Relaxed structures: Fm-3m MgO(100) on F-43m CdS(100)

4 cells of MgO(100) on 2 of CdS(100), with [01-1] along [001]; the film is strained by −0.9% and −0.9% in the plane and +0.8% along its normal. The learned potential PET-MAD placed the film on the substrate, for up to three pairs of terminations. DFT then relaxed up to 6 Å on each side of the interface, with the rest of the substrate held and the rest of the film rigid, and the same atoms of each slab alone.

The strained slab of Fm-3m MgO(100) alone (36 Mg and 36 O atoms), relaxed in r2SCAN+rVV10:
72
Lattice="4.1451 4.1451 0 -4.1451 4.1451 0 0 0 30.24" pbc="T T F"
O 2.068 2.07 6.65
O -0.005 4.143 6.65
O 4.14 4.143 6.65
O 2.068 6.215 6.65
Mg -0.005 2.07 6.689
Mg -2.077 4.143 6.689
Mg 2.068 4.143 6.689
Mg -0.005 6.215 6.689
O -0.005 2.07 8.789
Mg 2.068 2.07 8.782
O -2.077 4.143 8.789
Mg -0.005 4.143 8.782
O 2.068 4.143 8.789
Mg 4.14 4.143 8.782
O -0.005 6.215 8.789
Mg 2.068 6.215 8.782
Mg -0.005 2.07 10.899
O 2.068 2.07 10.899
Mg -2.077 4.143 10.899
O -0.005 4.143 10.899
Mg 2.068 4.143 10.899
O 4.14 4.143 10.899
Mg -0.005 6.215 10.899
O 2.068 6.215 10.899
O -0.005 2.07 13.012
Mg 2.068 2.07 13.012
O -2.077 4.143 13.012
Mg -0.005 4.143 13.012
O 2.068 4.143 13.012
Mg 4.14 4.143 13.012
O -0.005 6.215 13.012
Mg 2.068 6.215 13.012
Mg -0.005 2.07 15.12
O 2.068 2.07 15.12
Mg -2.077 4.143 15.12
O -0.005 4.143 15.12
Mg 2.068 4.143 15.12
O 4.14 4.143 15.12
Mg -0.005 6.215 15.12
O 2.068 6.215 15.12
O -0.005 2.07 17.229
Mg 2.068 2.07 17.229
O -2.077 4.143 17.229
Mg -0.005 4.143 17.229
O 2.068 4.143 17.229
Mg 4.14 4.143 17.229
O -0.005 6.215 17.229
Mg 2.068 6.215 17.229
Mg -0.006 2.069 19.34
O 2.067 2.069 19.321
Mg -2.078 4.141 19.34
O -0.006 4.142 19.321
Mg 2.067 4.141 19.34
O 4.139 4.142 19.321
Mg -0.006 6.214 19.34
O 2.066 6.214 19.321
O -0.007 2.068 21.425
Mg 2.066 2.068 21.444
O -2.079 4.141 21.425
Mg -0.006 4.141 21.444
O 2.066 4.141 21.425
Mg 4.139 4.141 21.444
O -0.007 6.213 21.425
Mg 2.066 6.213 21.444
Mg -0.006 2.067 23.543
Mg -2.079 4.139 23.543
Mg 2.067 4.139 23.543
Mg -0.006 6.212 23.543
O 2.067 2.067 23.557
O -0.006 4.14 23.557
O 4.139 4.14 23.557
O 2.067 6.213 23.557

The interface (16 Cd, 36 Mg, 36 O and 16 S atoms), relaxed in r2SCAN+rVV10:
104
Lattice="4.1451 4.1451 0 -4.1451 4.1451 0 0 0 57.6" pbc="T T F"
S 1.972 4.136 7.096
Cd 2.101 5.748 8.842
Cd 2.097 2.537 8.854
S 0.008 2.068 10.257
S 0.016 6.221 10.254
Cd -4.126 4.144 11.731
Cd -0.021 4.146 11.725
S -2.072 4.145 13.184
S 2.072 4.145 13.184
Cd -2.072 2.072 14.649
Cd 2.073 2.073 14.649
S 0 2.072 16.115
S 0 6.218 16.115
Cd 0 0 17.58
Cd 0 4.145 17.58
S -2.072 4.145 19.046
S 2.072 4.145 19.046
Cd -2.072 2.072 20.511
Cd 2.072 2.072 20.511
S 0 2.072 21.977
S 0 6.218 21.977
Cd 0 0 23.442
Cd 0 4.145 23.442
S -2.072 4.145 24.908
S 2.072 4.145 24.908
Cd 2.065 6.209 26.348
Cd 2.067 2.096 26.393
S -0.031 1.997 27.84
S 0.018 6.138 27.842
Cd -3.708 3.979 29.27
Cd -0.462 3.976 29.274
S -2.086 4.787 30.829
O -0.078 0.08 33.595
O -2.141 2.145 33.601
O 2.004 2.164 33.627
Mg -2.14 4.222 33.582
O -0.058 4.225 33.599
Mg -0.067 2.153 33.654
Mg 2.004 4.227 33.668
Mg -0.069 6.298 33.653
Mg -0.064 0.081 35.74
Mg 2.004 2.149 35.741
Mg -2.141 2.159 35.739
O -0.07 2.153 35.744
O -2.141 4.225 35.735
Mg -0.073 4.226 35.74
O -0.067 6.299 35.744
O 2.004 4.228 35.751
O -0.068 0.082 37.855
O -2.141 2.155 37.856
Mg -0.069 2.154 37.858
O 2.004 2.153 37.855
Mg -2.141 4.226 37.857
O -0.07 4.227 37.855
Mg 2.004 4.227 37.857
Mg -0.068 6.299 37.859
Mg -0.069 0.082 39.97
Mg -2.141 2.154 39.97
O -0.069 2.154 39.97
Mg 2.004 2.154 39.97
O -2.141 4.227 39.97
Mg -0.069 4.227 39.97
O 2.004 4.227 39.97
O -0.069 6.299 39.97
O -0.069 0.082 42.078
O -2.141 2.154 42.078
Mg -0.069 2.154 42.078
O 2.004 2.154 42.078
Mg -2.141 4.227 42.078
O -0.069 4.227 42.078
Mg 2.004 4.227 42.078
Mg -0.069 6.299 42.078
Mg -0.069 0.082 44.187
Mg -2.141 2.154 44.187
O -0.069 2.154 44.187
Mg 2.004 2.154 44.187
O -2.141 4.227 44.187
Mg -0.069 4.227 44.187
O 2.004 4.227 44.187
O -0.069 6.299 44.187
O -0.07 0.08 46.28
O -2.142 2.153 46.28
Mg -0.07 2.152 46.298
O 2.003 2.153 46.28
Mg -2.142 4.225 46.298
O -0.07 4.225 46.28
Mg 2.003 4.225 46.298
Mg -0.07 6.298 46.298
Mg -0.07 0.079 48.402
Mg -2.142 2.152 48.402
O -0.07 2.152 48.383
Mg 2.003 2.152 48.402
O -2.143 4.224 48.383
Mg -0.07 4.224 48.402
O 2.002 4.224 48.383
O -0.07 6.297 48.383
O -0.07 0.079 50.516
O -2.142 2.151 50.516
Mg -0.07 2.151 50.501
O 2.003 2.151 50.516
Mg -2.142 4.223 50.501
O -0.07 4.223 50.516
Mg 2.003 4.223 50.501
Mg -0.07 6.296 50.501
